Relaxed surfaces of Mo3Zn2N (P4132)

Miller indices refer to the conventional cell with roughly a = 6.8 Å. A slab's termination, or an adsorbate's site, needn't be the most stable one. Unless it was free, the lattice is the bulk crystal's, which may come from another functional.

A (221) slab (48 Mo, 16 N and 32 Zn atoms), relaxed in r2SCAN with the first 44 atoms held:
96
Lattice="9.576 0 0 4.788 14.364 0 0 0 23.484" pbc="T T F"
Mo 5.176 0.787 10.096
N 5.985 12.768 10.111
Mo 13.555 12.121 10.294
Zn 2.394 1.468 10.484
Mo 2.006 4.238 10.493
Mo 10.773 9.037 10.507
Zn 4.788 5.011 10.618
Zn 3.064 6.83 10.551
Zn 9.576 2.171 10.733
Mo 7.991 8.39 10.691
Mo 6.405 10.773 10.676
N 11.97 10.773 10.676
Mo 7.991 13.156 10.661
Zn 7.852 0.352 10.8
Mo 10.773 12.509 10.844
Mo 6.794 2.944 10.859
Zn 7.182 5.714 10.867
Mo 3.979 9.425 11.057
N 5.985 8.778 11.24
Mo 9.964 6.395 11.255
Zn 4.118 2.84 11.68
Mo 5.565 13.965 11.804
N 9.576 13.965 11.804
Zn 8.906 10.726 11.928
N 10.773 4.788 12.368
Mo 5.176 7.171 12.354
Mo 8.767 4.141 12.552
Zn 11.97 7.852 12.741
Mo 11.582 10.622 12.75
Mo 5.985 1.057 12.765
Zn 12.64 13.214 12.808
Mo 3.203 0.41 12.948
Mo 1.617 2.793 12.933
N 7.182 2.793 12.933
Mo 3.203 5.176 12.918
Zn 4.788 11.395 12.876
Zn 9.576 8.555 12.99
Mo 5.985 4.529 13.101
Zn 7.852 6.736 13.057
Mo 6.794 9.328 13.116
Zn 7.182 12.098 13.124
Mo 8.767 1.445 13.314
N 1.197 0.798 13.497
Mo 9.964 12.779 13.512
Zn 4.162 12.239 7.498
Mo 5.599 1.1 7.557
N 9.534 1.546 7.593
N 6.004 6.325 7.775
Mo 9.891 8.776 8.076
Zn 3.03 0.503 8.172
Mo 4.102 5.752 8.181
Zn 7.209 9.445 8.166
Zn 9.519 12.972 8.212
Mo 1.247 2.751 8.342
N 2.427 4.457 8.302
Zn 3.016 8.256 8.303
Mo 6.726 12.277 8.345
Zn 4.793 10.059 8.426
Mo 7.853 1.833 8.473
Mo 7.831 6.752 8.504
Zn 11.943 13.56 8.542
Mo 6.374 4.449 8.569
Mo 10.825 6.146 8.69
Mo 11.623 10.758 8.684
Mo 3.942 3.115 8.849
Mo 0.44 0.034 8.93
N 5.895 2.472 8.978
Zn 8.917 10.875 9.371
Zn 8.894 4.322 9.474
Mo 5.52 7.527 9.502
N 9.537 7.55 9.589
N 4.76 6.029 14.016
Mo 10.301 6.05 14.102
Zn 4.126 2.716 14.222
Zn 4.104 9.226 14.171
Mo 5.172 13.451 14.613
Mo 8.757 10.485 14.715
N 10.717 11.178 14.717
Mo 6.839 2.733 14.919
Mo 6.056 7.44 14.927
Mo 11.125 9.155 15.018
Mo 12.714 11.631 14.951
Zn 11.923 14.255 15.035
Mo 3.023 6.79 15.099
Mo 1.982 1.269 15.237
Zn 9.564 3.455 15.198
Mo 6.013 10.899 15.189
Zn 4.73 0.598 15.305
Zn 7.805 5.287 15.284
N 7.181 9.16 15.323
Zn 2.403 4.112 15.441
Mo 8.853 7.844 15.397
Zn 7.79 13.028 15.417
Mo 5.094 4.795 15.522
N 10.766 7.283 15.815
Zn 8.952 1.188 16.065

A (221) slab (48 Mo, 16 N and 32 Zn atoms), relaxed in r2SCAN with the first 48 atoms held:
96
Lattice="9.576 0 0 4.788 14.364 0 0 0 23.484" pbc="T T F"
Zn 4.162 12.239 6.248
Mo 5.599 1.1 6.307
N 9.534 1.546 6.343
N 6.004 6.325 6.525
Mo 9.891 8.776 6.826
Zn 3.03 0.503 6.922
Mo 4.102 5.752 6.931
Zn 7.209 9.445 6.916
Zn 9.519 12.972 6.962
Mo 1.247 2.751 7.092
N 2.427 4.457 7.052
Zn 3.016 8.256 7.053
Mo 6.726 12.277 7.095
Mo 7.853 1.833 7.223
Zn 4.793 10.059 7.176
Mo 6.374 4.449 7.319
Mo 7.831 6.752 7.254
Zn 11.943 13.56 7.292
Mo 10.825 6.146 7.44
Mo 11.623 10.758 7.434
Mo 3.942 3.115 7.599
Mo 0.44 0.034 7.68
N 5.895 2.472 7.728
Zn 8.917 10.875 8.121
Zn 8.894 4.322 8.224
Mo 5.52 7.527 8.252
N 9.537 7.55 8.339
Mo 5.176 0.787 8.846
N 5.985 12.768 8.861
Mo 13.555 12.121 9.044
Zn 2.394 1.468 9.234
Mo 2.006 4.238 9.243
Zn 3.064 6.83 9.301
Mo 10.773 9.037 9.257
Zn 4.788 5.011 9.368
Mo 7.991 8.39 9.441
Mo 6.405 10.773 9.426
N 11.97 10.773 9.426
Mo 7.991 13.156 9.411
Zn 7.852 0.352 9.55
Zn 9.576 2.171 9.483
Mo 6.794 2.944 9.609
Zn 7.182 5.714 9.617
Mo 10.773 12.509 9.594
Mo 3.979 9.425 9.807
Mo 9.964 6.395 10.005
N 5.985 8.778 9.99
Zn 4.118 2.84 10.43
Mo 5.541 13.962 10.527
N 9.575 13.923 10.599
Zn 8.902 10.753 10.669
N 10.747 4.795 11.142
Mo 5.228 7.198 11.081
Mo 8.77 4.13 11.349
Mo 5.985 1.057 11.513
Zn 12.004 7.89 11.478
Zn 12.642 13.248 11.532
Mo 11.564 10.643 11.569
Zn 4.767 11.339 11.59
Mo 3.222 0.427 11.692
Mo 1.615 2.812 11.691
N 7.175 2.795 11.681
Mo 3.179 5.219 11.734
Zn 9.537 8.555 11.658
Mo 5.954 4.537 11.849
Zn 7.832 6.695 11.814
Zn 7.188 12.127 11.836
Mo 6.777 9.332 11.936
Mo 8.797 1.455 11.993
N 1.199 0.779 12.185
Mo 10.063 12.774 12.374
N 4.773 6.076 12.764
Mo 10.282 6.058 12.846
Zn 4.128 2.729 12.978
Zn 4.094 9.24 12.979
Mo 5.177 13.434 13.331
Mo 8.761 10.497 13.473
N 10.745 11.159 13.537
Mo 6.846 2.763 13.658
Mo 6.049 7.461 13.712
Mo 12.729 11.694 13.698
Mo 11.094 9.136 13.755
Zn 11.929 14.29 13.776
Mo 1.97 1.277 13.945
Mo 3.008 6.803 13.869
Mo 6.026 10.923 13.925
Zn 9.561 3.456 13.96
Zn 7.798 5.294 14.05
Zn 4.732 0.615 14.054
Mo 8.831 7.858 14.131
N 7.191 9.184 14.111
Zn 7.806 13.043 14.142
Zn 2.4 4.119 14.203
Mo 5.087 4.819 14.264
N 10.733 7.266 14.558
Zn 8.953 1.193 14.779

A (221) slab (48 Mo, 16 N and 32 Zn atoms), relaxed in r2SCAN with the first 48 atoms held:
96
Lattice="9.576 0 0 4.788 14.364 0 0 0 23.484" pbc="T T F"
Zn 8.952 1.188 6.169
N 10.766 7.283 6.419
Mo 5.094 4.795 6.712
Zn 2.403 4.112 6.793
Mo 8.853 7.844 6.837
Zn 7.79 13.028 6.817
Zn 4.73 0.598 6.929
N 7.181 9.16 6.911
Mo 1.982 1.269 6.997
Zn 9.564 3.455 7.036
Zn 7.805 5.287 6.95
Mo 6.013 10.899 7.045
Mo 3.023 6.79 7.135
Mo 11.125 9.155 7.216
Zn 11.923 14.255 7.199
Mo 6.839 2.733 7.315
Mo 6.056 7.44 7.307
Mo 12.714 11.631 7.283
Mo 8.757 10.485 7.519
N 10.717 11.178 7.517
Mo 5.172 13.451 7.621
Zn 4.126 2.716 8.012
Mo 10.301 6.05 8.132
Zn 4.104 9.226 8.063
N 4.76 6.029 8.218
N 1.197 0.798 8.737
Mo 9.964 12.779 8.722
Mo 8.767 1.445 8.92
Mo 5.985 4.529 9.133
Mo 6.794 9.328 9.118
Zn 7.182 12.098 9.11
Zn 7.852 6.736 9.177
Zn 9.576 8.555 9.244
Mo 3.203 0.41 9.286
Mo 1.617 2.793 9.301
N 7.182 2.793 9.301
Mo 3.203 5.176 9.316
Zn 4.788 11.395 9.359
Zn 12.64 13.214 9.426
Mo 5.985 1.057 9.47
Zn 11.97 7.852 9.493
Mo 11.582 10.622 9.484
Mo 8.767 4.141 9.682
N 10.773 4.788 9.866
Mo 5.176 7.171 9.881
Zn 8.906 10.726 10.306
Mo 5.565 13.965 10.43
N 9.576 13.965 10.43
Zn 4.098 2.808 10.555
Mo 10.024 6.372 10.961
N 5.95 8.769 11.006
Zn 7.215 5.683 11.344
Mo 3.974 9.425 11.269
Zn 7.868 0.325 11.45
Mo 6.765 2.945 11.392
Mo 10.76 12.48 11.363
Zn 9.568 2.203 11.497
Zn 4.75 5.011 11.549
Mo 7.962 8.346 11.602
Mo 6.415 10.724 11.591
N 11.964 10.772 11.584
Mo 8.001 13.142 11.564
Zn 3.054 6.862 11.701
Mo 10.746 9.008 11.739
Zn 2.387 1.447 11.781
Mo 1.973 4.246 11.788
Mo 13.579 12.112 11.877
N 5.997 12.721 12.048
Mo 5.223 0.753 12.189
N 9.539 7.502 12.644
Mo 5.512 7.512 12.731
Zn 8.887 4.309 12.795
Zn 8.921 10.857 12.868
N 5.914 2.472 13.294
Mo 5.255 14.362 13.279
Mo 3.954 3.11 13.38
Mo 6.355 4.46 13.641
Mo 10.818 6.13 13.578
Mo 11.631 10.737 13.56
Zn 11.94 13.53 13.67
Mo 7.876 1.806 13.757
Mo 7.828 6.729 13.755
Zn 4.8 10.053 13.843
Mo 1.253 2.742 13.894
Mo 6.712 12.269 13.868
N 2.436 4.436 13.962
Zn 3.018 8.246 13.951
Zn 9.517 12.948 14.022
Zn 3.039 0.482 14.073
Mo 4.097 5.731 14.053
Zn 7.218 9.431 14.087
Mo 9.899 8.752 14.154
N 5.989 6.328 14.462
N 9.549 1.49 14.618
Mo 5.6 1.069 14.686
Zn 4.146 12.232 14.717

A (221) slab with C added as an adsorbate (1 C, 48 Mo, 16 N and 32 Zn atoms), relaxed in r2SCAN with the first 48 atoms held:
97
Lattice="9.576 0 0 4.788 14.364 0 0 0 23.484" pbc="T T F"
Zn 4.162 12.239 6.248
Mo 5.599 1.1 6.307
N 9.534 1.546 6.343
N 6.004 6.325 6.525
Mo 9.891 8.776 6.826
Zn 3.03 0.503 6.922
Mo 4.102 5.752 6.931
Zn 7.209 9.445 6.916
Zn 9.519 12.972 6.962
Mo 1.247 2.751 7.092
N 2.427 4.457 7.052
Zn 3.016 8.256 7.053
Mo 6.726 12.277 7.095
Mo 7.853 1.833 7.223
Zn 4.793 10.059 7.176
Mo 6.374 4.449 7.319
Mo 7.831 6.752 7.254
Zn 11.943 13.56 7.292
Mo 10.825 6.146 7.44
Mo 11.623 10.758 7.434
Mo 3.942 3.115 7.599
Mo 0.44 0.034 7.68
N 5.895 2.472 7.728
Zn 8.917 10.875 8.121
Zn 8.894 4.322 8.224
Mo 5.52 7.527 8.252
N 9.537 7.55 8.339
Mo 5.176 0.787 8.846
N 5.985 12.768 8.861
Mo 13.555 12.121 9.044
Zn 2.394 1.468 9.234
Mo 2.006 4.238 9.243
Zn 3.064 6.83 9.301
Mo 10.773 9.037 9.257
Zn 4.788 5.011 9.368
Mo 7.991 8.39 9.441
Mo 6.405 10.773 9.426
N 11.97 10.773 9.426
Mo 7.991 13.156 9.411
Zn 7.852 0.352 9.55
Zn 9.576 2.171 9.483
Mo 6.794 2.944 9.609
Zn 7.182 5.714 9.617
Mo 10.773 12.509 9.594
Mo 3.979 9.425 9.807
Mo 9.964 6.395 10.005
N 5.985 8.778 9.99
Zn 4.118 2.84 10.43
Mo 5.532 13.962 10.528
N 9.565 13.925 10.603
Zn 8.883 10.756 10.666
N 10.746 4.804 11.135
Mo 5.224 7.197 11.077
Mo 8.768 4.135 11.359
Mo 5.967 1.055 11.512
Zn 12.007 7.883 11.47
Mo 11.509 10.611 11.532
Zn 4.757 11.346 11.645
Zn 12.654 13.226 11.566
Mo 3.189 0.404 11.701
Mo 1.623 2.831 11.694
N 7.153 2.81 11.691
Mo 3.182 5.219 11.731
Zn 9.537 8.544 11.657
Mo 5.961 4.555 11.841
Zn 7.837 6.691 11.82
Mo 8.766 1.466 11.941
Mo 6.794 9.298 11.916
Zn 7.157 12.096 11.872
N 1.176 0.852 12.171
Mo 10.065 12.764 12.355
N 4.767 6.074 12.763
Mo 10.299 6.059 12.851
Zn 4.098 9.248 12.943
Zn 4.125 2.736 12.957
Mo 5.269 13.565 13.37
Mo 8.775 10.463 13.457
N 10.712 11.142 13.504
Mo 6.828 2.761 13.669
Mo 6.042 7.452 13.701
Mo 11.121 9.123 13.735
Mo 12.678 11.676 13.795
Zn 11.908 14.304 13.753
Mo 3.029 6.812 13.867
Mo 1.99 1.282 13.976
Zn 9.577 3.49 13.952
Zn 7.8 5.298 14.047
Mo 6.03 10.852 14.02
Zn 4.726 0.637 14.063
N 7.226 9.157 14.101
Zn 7.888 13.032 14.11
Zn 2.414 4.13 14.21
Mo 8.861 7.849 14.152
Mo 5.103 4.811 14.258
N 10.759 7.264 14.569
Zn 8.904 1.287 14.765
C 4.722 12.132 14.752

A (221) slab with O added as an adsorbate (48 Mo, 16 N, 1 O and 32 Zn atoms), relaxed in r2SCAN with the first 48 atoms held:
97
Lattice="9.576 0 0 4.788 14.364 0 0 0 23.484" pbc="T T F"
Zn 4.162 12.239 6.248
Mo 5.599 1.1 6.307
N 9.534 1.546 6.343
N 6.004 6.325 6.525
Mo 9.891 8.776 6.826
Zn 3.03 0.503 6.922
Mo 4.102 5.752 6.931
Zn 7.209 9.445 6.916
Zn 9.519 12.972 6.962
Mo 1.247 2.751 7.092
N 2.427 4.457 7.052
Zn 3.016 8.256 7.053
Mo 6.726 12.277 7.095
Mo 7.853 1.833 7.223
Zn 4.793 10.059 7.176
Mo 6.374 4.449 7.319
Mo 7.831 6.752 7.254
Zn 11.943 13.56 7.292
Mo 10.825 6.146 7.44
Mo 11.623 10.758 7.434
Mo 3.942 3.115 7.599
Mo 0.44 0.034 7.68
N 5.895 2.472 7.728
Zn 8.917 10.875 8.121
Zn 8.894 4.322 8.224
Mo 5.52 7.527 8.252
N 9.537 7.55 8.339
Mo 5.176 0.787 8.846
N 5.985 12.768 8.861
Mo 13.555 12.121 9.044
Zn 2.394 1.468 9.234
Mo 2.006 4.238 9.243
Zn 3.064 6.83 9.301
Mo 10.773 9.037 9.257
Zn 4.788 5.011 9.368
Mo 7.991 8.39 9.441
Mo 6.405 10.773 9.426
N 11.97 10.773 9.426
Mo 7.991 13.156 9.411
Zn 7.852 0.352 9.55
Zn 9.576 2.171 9.483
Mo 6.794 2.944 9.609
Zn 7.182 5.714 9.617
Mo 10.773 12.509 9.594
Mo 3.979 9.425 9.807
Mo 9.964 6.395 10.005
N 5.985 8.778 9.99
Zn 4.118 2.84 10.43
Mo 5.535 13.952 10.532
N 9.569 13.922 10.602
Zn 8.89 10.755 10.671
N 10.749 4.801 11.137
Mo 5.228 7.196 11.078
Mo 8.768 4.137 11.356
Mo 5.975 1.058 11.513
Zn 12.003 7.886 11.471
Mo 11.529 10.627 11.544
Zn 4.763 11.35 11.634
Zn 12.658 13.235 11.56
Mo 3.206 0.412 11.695
Mo 1.62 2.822 11.69
N 7.164 2.805 11.689
Mo 3.18 5.221 11.737
Zn 9.538 8.555 11.66
Mo 5.959 4.548 11.842
Zn 7.835 6.699 11.816
Mo 6.77 9.311 11.915
Zn 7.174 12.111 11.867
Mo 8.779 1.463 11.955
N 1.19 0.825 12.165
Mo 10.086 12.783 12.357
N 4.772 6.079 12.764
Mo 10.289 6.064 12.849
Zn 4.103 9.243 12.932
Zn 4.116 2.737 12.963
Mo 5.261 13.557 13.374
Mo 8.793 10.492 13.462
N 10.758 11.16 13.518
Mo 6.829 2.778 13.665
Mo 6.047 7.455 13.707
Mo 11.13 9.126 13.743
Mo 12.678 11.696 13.77
Zn 11.919 14.321 13.757
Zn 9.566 3.488 13.949
Mo 3.019 6.808 13.87
Mo 1.962 1.264 13.977
Mo 6.063 10.872 13.989
Zn 4.735 0.65 14.066
Zn 7.797 5.308 14.057
Mo 8.838 7.868 14.139
N 7.214 9.209 14.084
Zn 7.902 13.051 14.125
Zn 2.401 4.129 14.205
Mo 5.09 4.819 14.262
N 10.736 7.281 14.56
Zn 8.91 1.281 14.783
O 4.731 12.1 14.801

A (111) slab (36 Mo, 12 N and 24 Zn atoms), relaxed in r2SCAN with the first 36 atoms held:
72
Lattice="9.576 0 0 4.788 8.2931 0 0 0 25.8776" pbc="T T F"
Zn 0 0 6.063
Zn 4.788 2.764 6.535
Mo 6.812 0.658 6.554
Mo 1.951 2.065 6.554
Mo 5.601 5.571 6.554
N 9.576 5.529 6.728
Zn 4.079 0.398 7.038
Zn 7.192 3.333 7.038
Zn 3.093 4.562 7.038
Mo 10.087 3.909 7.697
Mo 7.918 5.895 7.697
Mo 10.723 6.781 7.697
Mo 8.788 1.434 8.231
Mo 13.516 6.893 8.231
Mo 6.424 8.259 8.231
N 7.265 0.054 8.411
N 1.202 1.974 8.411
N 5.897 6.265 8.411
Mo 5.967 1.619 8.95
Mo 3.207 2.316 8.95
Mo 5.19 4.358 8.95
Zn 7.852 3.76 9.519
Zn 11.97 4.92 9.519
Zn 8.906 7.906 9.519
Zn 9.576 5.529 9.949
N 4.788 2.764 10.281
Mo 10.353 2.764 10.281
Mo 6.794 6.238 10.281
Mo 11.582 7.584 10.281
Zn 0 0 10.612
Zn 2.394 0.609 11.043
Zn 7.852 1.769 11.043
Zn 4.118 5.915 11.043
Mo 5.176 1.158 11.601
Mo 3.203 3.231 11.601
Mo 5.985 3.904 11.601
Mo 8.75 4.128 12.192
Mo 11.202 5.513 12.192
Mo 8.776 6.945 12.192
N 10.768 3.444 12.254
N 7.174 5.539 12.254
N 10.786 7.603 12.254
Mo 10.004 1.583 12.919
Mo 5.945 7.131 12.919
Mo 12.779 7.872 12.919
Zn 3.054 1 13.431
Zn 7.183 2.145 13.431
Zn 4.127 5.148 13.431
Zn 4.788 2.764 13.807
Mo 5.557 0.03 14.236
Mo 2.035 3.465 14.236
Mo 6.772 4.798 14.236
N 0 0 14.295
Zn 9.576 5.529 14.454
Zn 8.91 3.169 14.868
Zn 11.952 6.132 14.868
Zn 7.866 7.285 14.868
Mo 7.932 0.397 15.613
Mo 1.166 1.225 15.613
Mo 5.266 6.671 15.613
Mo 3.947 1.405 16.036
Mo 6.386 2.716 16.036
Mo 4.031 4.173 16.036
N 5.908 0.708 16.238
N 2.447 2.822 16.238
N 6.009 4.763 16.238
Mo 10.735 4.387 16.609
Mo 8.008 5.096 16.609
Mo 9.985 7.103 16.609
Zn 8.803 2.502 17.216
Zn 12.584 6.372 17.216
Zn 7.342 7.712 17.216

A (111) slab (36 Mo, 12 N and 24 Zn atoms), relaxed in r2SCAN with the first 36 atoms held:
72
Lattice="9.576 0 0 4.788 8.2931 0 0 0 25.8776" pbc="T T F"
Zn 8.808 2.495 6.159
Zn 12.587 6.38 6.159
Zn 7.333 7.711 6.159
Mo 10.74 4.384 6.76
Mo 8.003 5.093 6.76
Mo 9.986 7.109 6.76
N 5.913 0.71 7.144
N 2.446 2.818 7.144
N 6.005 4.766 7.144
Mo 3.945 1.398 7.338
Mo 6.393 2.718 7.338
Mo 4.026 4.177 7.338
Mo 7.942 0.406 7.794
Mo 1.168 1.212 7.794
Mo 5.254 6.676 7.794
Zn 8.908 3.161 8.502
Zn 11.961 6.134 8.502
Zn 7.86 7.291 8.502
Zn 9.576 5.529 8.894
N 0 0 9.131
Mo 5.563 0.014 9.148
Mo 2.018 3.468 9.148
Mo 6.782 4.811 9.148
Zn 4.788 2.764 9.519
Zn 3.064 0.996 9.949
Zn 7.182 2.155 9.949
Zn 4.118 5.142 9.949
Mo 9.964 1.606 10.508
Mo 5.985 7.153 10.508
Mo 12.779 7.826 10.508
N 10.773 3.455 11.142
Mo 8.767 4.128 11.142
N 7.182 5.529 11.142
Mo 11.193 5.529 11.142
Mo 8.767 6.929 11.142
N 10.773 7.602 11.142
Mo 5.185 1.161 11.799
Mo 3.201 3.222 11.799
Mo 5.978 3.91 11.799
Zn 2.391 0.611 12.339
Zn 7.851 1.765 12.339
Zn 4.122 5.917 12.339
Zn 0 0 12.786
N 4.788 2.764 13.111
Mo 10.337 2.825 13.088
Mo 6.854 6.221 13.088
Mo 11.537 7.54 13.088
Zn 9.576 5.529 13.413
Zn 7.86 3.732 13.917
Zn 11.991 4.941 13.917
Zn 8.878 7.914 13.917
Mo 5.967 1.61 14.437
Mo 3.199 2.321 14.437
Mo 5.198 4.362 14.437
N 7.268 0.047 14.947
N 1.194 1.976 14.947
N 5.902 6.271 14.947
Mo 8.79 1.426 15.157
Mo 13.522 6.899 15.157
Mo 6.416 8.26 15.157
Mo 10.097 3.911 15.688
Mo 7.914 5.886 15.688
Mo 10.717 6.789 15.688
Zn 4.073 0.406 16.374
Zn 7.188 3.324 16.374
Zn 3.104 4.563 16.374
N 9.576 5.529 16.654
Mo 6.822 0.636 16.824
Mo 1.928 2.067 16.824
Zn 4.788 2.764 16.841
Mo 5.614 5.59 16.824
Zn 0 0 17.329

A (111) slab with C added as an adsorbate (1 C, 36 Mo, 12 N and 24 Zn atoms), relaxed in r2SCAN with the first 36 atoms held:
73
Lattice="9.576 0 0 4.788 8.2931 0 0 0 25.8776" pbc="T T F"
Zn 0 0 6.063
Zn 4.788 2.764 6.535
Mo 6.812 0.658 6.554
Mo 1.951 2.065 6.554
Mo 5.601 5.571 6.554
N 9.576 5.529 6.728
Zn 4.079 0.398 7.038
Zn 7.192 3.333 7.038
Zn 3.093 4.562 7.038
Mo 10.087 3.909 7.697
Mo 7.918 5.895 7.697
Mo 10.723 6.781 7.697
Mo 8.788 1.434 8.231
Mo 13.516 6.893 8.231
Mo 6.424 8.259 8.231
N 7.265 0.054 8.411
N 1.202 1.974 8.411
N 5.897 6.265 8.411
Mo 5.967 1.619 8.95
Mo 3.207 2.316 8.95
Mo 5.19 4.358 8.95
Zn 7.852 3.76 9.519
Zn 11.97 4.92 9.519
Zn 8.906 7.906 9.519
Zn 9.576 5.529 9.949
N 4.788 2.764 10.281
Mo 10.353 2.764 10.281
Mo 6.794 6.238 10.281
Mo 11.582 7.584 10.281
Zn 0 0 10.612
Zn 2.394 0.609 11.043
Zn 7.852 1.769 11.043
Zn 4.118 5.915 11.043
Mo 5.176 1.158 11.601
Mo 3.203 3.231 11.601
Mo 5.985 3.904 11.601
N 10.771 3.446 12.249
Mo 8.759 4.127 12.202
N 7.175 5.535 12.248
Mo 11.199 5.522 12.202
Mo 8.77 6.937 12.202
N 10.782 7.605 12.248
Mo 9.997 1.589 12.912
Mo 5.954 7.134 12.911
Mo 12.777 7.863 12.912
Zn 3.051 0.999 13.425
Zn 7.186 2.144 13.425
Zn 4.127 5.152 13.425
Zn 4.788 2.765 13.804
Mo 5.553 0.039 14.217
Mo 2.044 3.466 14.219
Mo 6.768 4.792 14.218
N 0 -0.001 14.29
Zn 9.576 5.529 14.515
Zn 8.908 3.193 14.876
Zn 11.932 6.118 14.877
Zn 7.888 7.276 14.877
Mo 7.913 0.398 15.569
Mo 1.177 1.242 15.568
Mo 5.274 6.654 15.57
Mo 3.959 1.399 16.029
Mo 6.384 2.728 16.029
Mo 4.021 4.165 16.029
N 5.918 0.741 16.215
N 2.472 2.798 16.216
N 5.976 4.754 16.216
Mo 10.769 4.332 16.674
Mo 7.944 5.092 16.674
Mo 10.014 7.159 16.675
Zn 8.788 2.392 17.18
Zn 12.686 6.415 17.181
Zn 7.252 7.779 17.18
C 9.577 5.531 17.725

A (111) slab with C added as an adsorbate (1 C, 36 Mo, 12 N and 24 Zn atoms), relaxed in r2SCAN with the first 36 atoms held:
73
Lattice="9.576 0 0 4.788 8.2931 0 0 0 25.8776" pbc="T T F"
Zn 8.808 2.495 6.159
Zn 12.587 6.38 6.159
Zn 7.333 7.711 6.159
Mo 10.74 4.384 6.76
Mo 8.003 5.093 6.76
Mo 9.986 7.109 6.76
N 5.913 0.71 7.144
N 2.446 2.818 7.144
N 6.005 4.766 7.144
Mo 3.945 1.398 7.338
Mo 6.393 2.718 7.338
Mo 4.026 4.177 7.338
Mo 7.942 0.406 7.794
Mo 1.168 1.212 7.794
Mo 5.254 6.676 7.794
Zn 8.908 3.161 8.502
Zn 11.961 6.134 8.502
Zn 7.86 7.291 8.502
Zn 9.576 5.529 8.894
N 0 0 9.131
Mo 5.563 0.014 9.148
Mo 2.018 3.468 9.148
Mo 6.782 4.811 9.148
Zn 4.788 2.764 9.519
Zn 3.064 0.996 9.949
Zn 7.182 2.155 9.949
Zn 4.118 5.142 9.949
Mo 9.964 1.606 10.508
Mo 5.985 7.153 10.508
Mo 12.779 7.826 10.508
N 10.773 3.455 11.142
Mo 8.767 4.128 11.142
N 7.182 5.529 11.142
Mo 11.193 5.529 11.142
Mo 8.767 6.929 11.142
N 10.773 7.602 11.142
Mo 5.191 1.153 11.828
Mo 3.194 3.222 11.791
Mo 5.966 3.928 11.785
Zn 2.395 0.603 12.326
Zn 7.85 1.775 12.348
Zn 4.114 5.921 12.344
Zn 9.574 0.025 12.774
N 4.799 2.781 13.11
Mo 10.346 2.827 13.086
Mo 6.823 6.219 13.099
Mo 11.54 7.528 13.106
Zn 9.559 5.5 13.405
Zn 7.853 3.71 13.945
Zn 12 4.931 13.93
Zn 8.889 7.896 13.902
Mo 5.953 1.611 14.438
Mo 3.211 2.275 14.407
Mo 5.224 4.358 14.445
N 7.236 0.105 14.966
N 1.183 2.018 14.965
N 5.919 6.264 15.015
Mo 13.567 6.982 15.075
Mo 6.47 8.278 15.059
Mo 8.808 1.407 15.278
Mo 10.679 6.761 15.633
Mo 10.046 3.949 15.695
Mo 7.898 5.847 15.71
Zn 4.118 0.439 16.364
Zn 7.17 3.234 16.413
Zn 2.981 4.693 16.463
N 9.545 5.575 16.684
Mo 1.986 2.137 16.799
Zn 4.669 2.876 16.787
Mo 5.503 5.515 16.872
Mo 12.152 8.181 17.002
C 3.959 6.757 17.329
Zn 0.524 0.072 17.483

A (111) slab with O added as an adsorbate (36 Mo, 12 N, 1 O and 24 Zn atoms), relaxed in r2SCAN with the first 36 atoms held:
73
Lattice="9.576 0 0 4.788 8.2931 0 0 0 25.8776" pbc="T T F"
Zn 0 0 6.063
Zn 4.788 2.764 6.535
Mo 6.812 0.658 6.554
Mo 1.951 2.065 6.554
Mo 5.601 5.571 6.554
N 9.576 5.529 6.728
Zn 4.079 0.398 7.038
Zn 7.192 3.333 7.038
Zn 3.093 4.562 7.038
Mo 10.087 3.909 7.697
Mo 7.918 5.895 7.697
Mo 10.723 6.781 7.697
Mo 8.788 1.434 8.231
Mo 13.516 6.893 8.231
Mo 6.424 8.259 8.231
N 7.265 0.054 8.411
N 1.202 1.974 8.411
N 5.897 6.265 8.411
Mo 5.967 1.619 8.95
Mo 3.207 2.316 8.95
Mo 5.19 4.358 8.95
Zn 7.852 3.76 9.519
Zn 11.97 4.92 9.519
Zn 8.906 7.906 9.519
Zn 9.576 5.529 9.949
N 4.788 2.764 10.281
Mo 10.353 2.764 10.281
Mo 6.794 6.238 10.281
Mo 11.582 7.584 10.281
Zn 0 0 10.612
Zn 2.394 0.609 11.043
Zn 7.852 1.769 11.043
Zn 4.118 5.915 11.043
Mo 5.176 1.158 11.601
Mo 3.203 3.231 11.601
Mo 5.985 3.904 11.601
N 10.771 3.445 12.247
Mo 8.761 4.125 12.212
N 7.174 5.536 12.247
Mo 11.199 5.524 12.212
Mo 8.768 6.937 12.213
N 10.783 7.605 12.247
Mo 9.992 1.588 12.915
Mo 5.956 7.138 12.914
Mo 12.78 7.859 12.914
Zn 3.052 1.003 13.429
Zn 7.181 2.142 13.429
Zn 4.13 5.148 13.429
Zn 4.788 2.764 13.808
Mo 5.559 0.025 14.217
Mo 2.031 3.466 14.217
Mo 6.774 4.801 14.217
N 0.001 0 14.293
Zn 9.576 5.529 14.512
Zn 8.903 3.187 14.881
Zn 11.94 6.117 14.88
Zn 7.884 7.282 14.881
Mo 7.914 0.386 15.581
Mo 1.165 1.246 15.583
Mo 5.285 6.661 15.582
Mo 3.94 1.404 16.035
Mo 6.39 2.711 16.035
Mo 4.033 4.179 16.035
N 5.897 0.719 16.235
N 2.461 2.827 16.235
N 6.005 4.748 16.235
Mo 10.779 4.34 16.664
Mo 7.944 5.082 16.664
Mo 10.005 7.165 16.663
Zn 8.788 2.38 17.188
Zn 12.697 6.421 17.187
Zn 7.243 7.785 17.188
O 9.576 5.528 17.76
